Relaxed structures from a DFT study of the asymmetric 50.1° grain boundary (2 -3 0)/(-2 8 -7) (Σ39) in CsCl-type RuAl

They can include metastable forms and reference structures, such as a clean host or a free molecule. Learned potentials proposed many of the starting structures, and made any amorphous part.

A form of the boundary (113 Al and 113 Ru atoms), relaxed in r2SCAN:
226
Lattice="8.9491 0 -0.003 -2.983 10.7555 -0.0075 3.7144 2.8999 31.8858" pbc="T T T"
Al -1.492 5.378 0
Al 1.471 5.377 0.001
Al 4.484 5.353 0.003
Ru -0.007 3.307 0.42
Ru 2.98 3.311 0.416
Ru 5.971 3.306 0.417
Al 1.486 1.249 0.863
Al 7.451 1.243 0.862
Al 4.477 1.253 0.872
Ru 0.005 9.921 1.209
Ru 2.971 9.918 1.201
Ru 5.966 9.924 1.21
Al -1.485 7.86 1.665
Al 1.481 7.852 1.656
Al 4.491 7.86 1.661
Ru 2.994 5.792 2.047
Ru -0.003 5.787 2.075
Ru 5.98 5.795 2.075
Al 1.484 3.725 2.486
Al 4.499 3.721 2.473
Al 7.44 3.721 2.497
Ru -0.017 1.67 2.927
Ru 2.977 1.67 2.929
Ru 5.956 1.658 2.945
Al -1.47 10.332 3.24
Al 4.441 10.325 3.233
Al 1.463 10.33 3.265
Ru 2.981 8.286 3.704
Ru 5.989 8.295 3.741
Ru 0.004 8.257 3.756
Al 1.533 6.199 4.098
Al 4.494 6.221 4.107
Al 7.482 6.204 4.15
Ru 3.029 4.142 4.519
Ru -0.028 4.131 4.567
Ru 5.956 4.14 4.603
Al 1.463 2.12 4.999
Al 4.452 2.115 5.037
Al 7.42 2.102 5.057
Ru 2.923 10.749 5.341
Ru 5.936 10.753 5.254
Ru -0.054 10.757 5.369
Al 4.477 8.71 5.747
Al 1.508 8.703 5.766
Al -1.43 8.693 5.87
Ru 3.077 6.701 6.2
Ru 6.04 6.678 6.209
Ru 0.118 6.613 6.285
Al 1.577 4.519 6.378
Al 7.367 4.54 6.602
Al 4.489 4.518 6.659
Ru 2.84 2.559 7.214
Al 4.416 11.037 7.173
Al -1.639 11.188 7.185
Al 1.329 11.278 7.242
Ru 5.888 2.442 7.331
Ru 8.858 2.54 7.35
Al 0.254 5.073 8.425
Ru 2.767 5.657 8.373
Ru 7.724 7.175 8.353
Ru 3.765 8.678 8.417
Al 5.206 6.589 8.465
Al 1.319 7.768 8.588
Ru -0.125 9.876 8.799
Al 6.257 9.264 8.906
Ru 1.445 1.582 9.336
Al 2.484 10.638 9.397
Ru 4.948 11.514 9.389
Ru 3.948 1.933 9.508
Al 6.368 2.702 9.821
Ru 8.793 3.317 10.034
Ru 4.757 4.654 9.994
Al 2.324 3.965 10.112
Al 7.221 5.48 10.294
Ru 0.801 6.112 10.506
Al 3.318 6.836 10.579
Ru 5.775 7.527 10.668
Al -0.677 8.199 10.773
Ru 1.833 8.838 10.932
Al 4.338 9.573 11.103
Ru 6.853 10.324 11.138
Al 0.376 10.911 11.279
Ru 2.866 11.644 11.578
Al 8.316 1.543 11.804
Ru 1.878 2.211 11.813
Al 4.362 2.963 11.941
Ru 6.841 3.661 12.091
Al 9.329 4.346 12.321
Ru 2.853 5.014 12.363
Al 5.309 5.696 12.433
Ru 7.788 6.417 12.617
Al 1.354 7.091 12.803
Ru 3.84 7.781 12.9
Al 6.327 8.486 13.014
Ru -0.14 9.163 13.127
Al 2.341 9.823 13.311
Ru 4.839 10.515 13.481
Al 7.32 11.196 13.592
Ru 0.854 11.92 13.689
Al 6.337 1.863 13.906
Ru 8.841 2.537 14.059
Al 2.368 3.243 14.176
Ru 4.846 3.936 14.286
Al 7.331 4.614 14.429
Ru 0.865 5.306 14.603
Al 3.347 5.995 14.704
Ru 5.827 6.68 14.82
Al 8.31 7.374 14.945
Ru 1.846 8.053 15.13
Al 4.329 8.73 15.258
Ru 6.818 9.425 15.379
Al 0.353 10.127 15.483
Ru 2.842 10.807 15.655
Al 5.331 11.502 15.834
Ru 7.818 12.193 15.934
Al 4.339 2.128 16.055
Ru 6.828 2.824 16.234
Al 9.316 3.503 16.407
Ru 2.851 4.205 16.51
Al 5.341 4.9 16.631
Ru 7.824 5.577 16.76
Al 1.36 6.256 16.945
Ru 3.843 6.95 17.07
Al 6.322 7.635 17.186
Ru 8.805 8.324 17.286
Al 2.339 9.016 17.46
Ru 4.824 9.694 17.603
Al 7.302 10.387 17.713
Ru 0.829 11.093 17.831
Al 3.333 11.768 17.984
Ru 8.815 1.71 18.2
Al 2.35 2.434 18.298
Ru 4.83 3.115 18.409
Al 7.329 3.807 18.579
Ru 9.81 4.467 18.762
Al 3.343 5.144 18.876
Ru 5.83 5.849 18.989
Al 8.316 6.54 19.086
Ru 1.881 7.213 19.273
Al 4.361 7.934 19.457
Ru 6.817 8.616 19.526
Al 0.341 9.284 19.568
Ru 2.829 9.969 19.798
Al 5.308 10.668 19.949
Ru 7.791 11.419 20.076
Al 1.354 12.087 20.086
Ru 6.803 1.986 20.311
Al 9.294 2.719 20.611
Ru 2.816 3.306 20.752
Al 5.332 4.057 20.787
Ru 7.837 4.792 20.957
Al 10.347 5.431 21.117
Ru 3.894 6.103 21.221
Al 6.352 6.794 21.31
Ru 8.868 7.518 21.383
Al 2.449 8.151 21.596
Al 7.346 9.665 21.777
Ru 4.913 8.977 21.896
Ru 0.877 10.314 21.856
Al 3.301 10.928 22.068
Ru 5.722 11.698 22.381
Ru 4.722 2.116 22.5
Al 7.185 2.993 22.492
Ru 8.225 12.049 22.553
Al 3.412 4.367 22.983
Ru 9.794 3.754 23.09
Al 8.351 5.863 23.301
Al 4.463 7.042 23.424
Ru 5.905 4.953 23.472
Ru 1.946 6.456 23.536
Ru 6.903 7.973 23.516
Al 9.415 8.557 23.464
Ru 0.812 11.09 24.54
Al 8.341 2.352 24.648
Ru 3.782 11.188 24.558
Al 11.309 2.443 24.704
Al 5.253 2.593 24.717
Ru 6.83 11.071 24.676
Al 5.181 9.112 25.23
Al 2.303 9.09 25.287
Al 8.093 9.111 25.511
Ru 9.551 7.017 25.604
Ru 6.593 6.929 25.689
Ru 3.629 6.952 25.68
Al 11.1 4.937 26.02
Al 5.193 4.92 26.143
Al 8.162 4.927 26.123
Ru 6.747 2.881 26.549
Ru 9.723 2.873 26.52
Ru 3.734 2.877 26.635
Al 2.25 11.528 26.832
Al 5.218 11.515 26.852
Al 8.206 11.511 26.891
Ru 3.714 9.49 27.286
Ru 9.698 9.5 27.323
Ru 6.64 9.488 27.371
Al 2.188 7.426 27.739
Al 5.176 7.409 27.783
Al 8.136 7.431 27.792
Ru 3.681 5.335 28.148
Ru 9.665 5.373 28.134
Ru 6.688 5.344 28.186
Al 8.207 3.3 28.625
Al 11.139 3.298 28.649
Al 5.229 3.305 28.656
Ru 3.714 11.972 28.944
Ru 6.692 11.96 28.961
Ru 9.687 11.96 28.963
Al 2.229 9.91 29.392
Al 5.171 9.909 29.416
Al 8.186 9.905 29.403
Ru 3.69 7.835 29.814
Ru 6.675 7.838 29.842
Ru 9.672 7.844 29.815
Al 5.179 5.77 30.229
Al 8.189 5.778 30.233
Al 11.155 5.77 30.224
Ru 3.703 3.707 30.679
Ru 6.698 3.712 30.688
Ru 9.665 3.71 30.68
Al 2.219 12.387 31.027
Al 5.193 12.378 31.018
Al 8.184 12.381 31.026
Ru 3.699 10.324 31.473
Ru 6.689 10.319 31.473
Ru 9.677 10.323 31.47

A form of the boundary (111 Al and 111 Ru atoms), relaxed in r2SCAN:
222
Lattice="8.9491 0 0.0035 -2.983 10.7555 0.0018 -3.5288 0.3056 31.2514" pbc="T T T"
Al -0.005 5.377 0.001
Al 2.983 5.378 0
Ru 1.489 3.302 0.399
Ru 4.473 3.306 0.406
Ru 7.456 3.304 0.402
Al -0.013 1.242 0.854
Al 2.984 1.247 0.866
Al 5.966 1.245 0.86
Ru -1.49 9.919 1.216
Ru 1.493 9.915 1.211
Ru 4.466 9.914 1.208
Al 0.007 7.859 1.68
Al 2.974 7.857 1.686
Al 5.981 7.862 1.68
Ru -1.479 5.789 2.069
Ru 1.495 5.783 2.067
Ru 4.482 5.794 2.06
Al -0.018 3.714 2.476
Al 2.98 3.716 2.471
Al 5.986 3.716 2.458
Ru 7.445 1.649 2.938
Ru 1.468 1.66 2.914
Ru 4.475 1.666 2.922
Al -2.996 10.327 3.244
Al 0.01 10.338 3.252
Al 2.953 10.323 3.262
Ru 4.487 8.29 3.74
Ru -1.47 8.287 3.757
Ru 1.488 8.268 3.783
Al 0.028 6.204 4.136
Al 3.007 6.213 4.113
Al 5.998 6.221 4.112
Ru 1.468 4.139 4.534
Ru 4.52 4.15 4.504
Ru -1.51 4.147 4.583
Al -0.022 2.106 5.034
Al 2.932 2.108 4.958
Al 5.954 2.125 5.034
Ru -1.525 10.743 5.287
Ru 4.429 10.741 5.319
Ru 1.451 10.779 5.353
Al 2.997 8.707 5.818
Al -2.943 8.714 5.852
Al 0.044 8.735 5.919
Ru -1.391 6.677 6.205
Ru 4.571 6.695 6.175
Ru 1.565 6.609 6.319
Al 3.053 4.509 6.365
Al -0.079 4.523 6.552
Al 5.979 4.536 6.662
Ru 4.347 2.536 7.134
Al -0.08 0.368 7.173
Al 2.833 0.448 7.183
Al 5.87 0.511 7.196
Ru 7.41 2.479 7.303
Ru 1.439 2.562 7.285
Ru -1.397 9.205 8.117
Al 1.696 5.085 8.397
Ru 4.169 5.689 8.353
Al -2.471 6.824 8.352
Ru 0.219 7.278 8.379
Ru 4.905 8.907 8.392
Al 2.667 7.767 8.558
Ru 1.373 9.969 8.765
Al 6.825 0.123 9.446
Ru 0.357 0.815 9.416
Ru 5.299 2.141 9.436
Al 2.863 1.489 9.472
Al -1.281 2.788 9.832
Ru 1.144 3.351 9.932
Ru 6.125 4.818 9.982
Al 3.634 4.057 10.122
Al -0.335 5.545 10.256
Ru 2.176 6.202 10.468
Al 4.681 6.959 10.541
Ru -1.777 7.662 10.554
Al 0.719 8.302 10.74
Ru 3.197 8.966 10.904
Ru -0.808 10.319 10.982
Al -3.287 9.646 11.059
Al 4.692 0.278 11.246
Ru 7.203 1.009 11.611
Al 0.736 1.66 11.783
Ru 3.228 2.318 11.799
Al 5.696 3.079 11.905
Ru -0.772 3.768 12.075
Al 1.715 4.416 12.238
Ru 4.212 5.128 12.323
Al -2.277 5.815 12.371
Ru 0.194 6.52 12.567
Al 2.714 7.196 12.748
Ru 5.215 7.876 12.861
Al -1.259 8.596 12.947
Ru 1.217 9.268 13.091
Al 3.7 9.915 13.285
Ru -2.753 10.612 13.439
Al 2.706 0.522 13.521
Ru 5.198 1.259 13.66
Al -1.241 1.975 13.894
Ru 1.259 2.63 14.033
Al 3.734 3.343 14.128
Ru 6.207 4.04 14.251
Al -0.255 4.719 14.393
Ru 2.219 5.394 14.528
Al 4.696 6.08 14.66
Ru -1.77 6.782 14.764
Al 0.718 7.463 14.895
Ru 3.206 8.147 15.06
Al -3.255 8.839 15.233
Ru -0.763 9.536 15.345
Al 1.726 10.232 15.455
Ru -1.758 0.157 15.626
Al 0.724 0.838 15.798
Ru 3.213 1.534 15.907
Al 5.704 2.231 16.02
Ru -0.756 2.923 16.193
Al 1.731 3.607 16.358
Ru 4.22 4.288 16.489
Al -2.247 4.99 16.592
Ru 0.23 5.676 16.724
Al 2.705 6.35 16.86
Ru -3.758 7.03 17.001
Al -1.284 7.727 17.124
Ru 1.19 8.44 17.22
Al 3.691 9.095 17.359
Ru -2.748 9.811 17.593
Al -0.256 10.548 17.732
Ru 5.202 0.458 17.814
Al -1.251 1.155 17.968
Ru 1.232 1.802 18.162
Al 3.709 2.474 18.306
Ru -2.765 3.194 18.392
Al -0.264 3.873 18.505
Ru 2.255 4.55 18.685
Al 4.726 5.255 18.881
Ru -1.762 5.942 18.929
Al 0.735 6.654 19.015
Ru 3.222 7.301 19.178
Al -3.246 7.991 19.347
Ru -0.779 8.752 19.454
Al 1.714 9.41 19.47
Ru -4.753 10.061 19.641
Al -2.242 10.791 20.007
Al 5.737 1.423 20.193
Ru 3.258 0.75 20.271
Ru -0.747 2.104 20.349
Al 1.731 2.768 20.513
Ru 4.227 3.408 20.699
Al -2.232 4.111 20.712
Ru 0.274 4.868 20.784
Al 2.784 5.525 20.997
Al -1.184 7.013 21.131
Ru -3.675 6.252 21.271
Ru 1.306 7.719 21.321
Al 3.73 8.282 21.42
Ru -2.849 8.929 21.817
Al -0.414 9.581 21.781
Ru 2.093 10.255 21.837
Al -4.375 10.947 21.806
Ru 1.076 1.1 22.488
Al -0.217 3.303 22.695
Ru -2.456 2.163 22.861
Ru 2.231 3.792 22.873
Al 4.921 4.246 22.901
Ru -1.72 5.38 22.9
Al 0.753 5.985 22.855
Ru 3.847 1.865 23.136
Ru -4.961 8.591 23.95
Ru 1.011 8.508 23.968
Ru -1.897 8.533 24.119
Al -3.42 10.559 24.057
Al -0.383 10.622 24.07
Al 2.53 10.702 24.08
Al -3.529 6.534 24.59
Al 2.529 6.547 24.701
Ru 0.884 4.461 24.933
Al -0.603 6.56 24.888
Ru 3.841 4.393 25.048
Ru -2.122 4.375 25.078
Al 2.406 2.335 25.333
Al -0.547 2.362 25.435
Al 5.392 2.355 25.401
Ru -1.979 0.328 25.934
Ru 0.999 0.291 25.9
Ru 3.975 0.327 25.966
Al -3.504 8.945 26.219
Al 2.472 8.963 26.219
Al -0.482 8.961 26.295
Ru -2.07 6.92 26.749
Ru 0.982 6.931 26.719
Ru 3.959 6.923 26.669
Al -3.549 4.849 27.141
Al -0.558 4.857 27.14
Al 2.421 4.865 27.117
Ru -2.037 2.78 27.512
Ru 0.962 2.801 27.47
Ru 3.92 2.782 27.495
Al -0.503 0.747 27.991
Al 2.44 0.732 28.001
Al 5.446 0.743 28.009
Ru -4.996 9.421 28.315
Ru -2.025 9.404 28.33
Ru 0.981 9.41 28.339
Al -3.537 7.354 28.794
Al -0.53 7.353 28.782
Al 2.467 7.356 28.776
Ru -2.032 5.276 29.193
Ru 0.955 5.287 29.186
Ru 3.929 5.28 29.184
Al -3.531 3.208 29.573
Al -0.524 3.213 29.567
Al 2.443 3.211 29.572
Ru -2.016 1.156 30.044
Ru 0.957 1.155 30.041
Ru 3.939 1.151 30.037
Al -3.517 9.825 30.393
Al -0.535 9.823 30.386
Al 2.462 9.828 30.398
Ru -2.024 7.764 30.846
Ru -5.007 7.766 30.851
Ru 0.961 7.768 30.853
Al 2.455 5.693 31.251
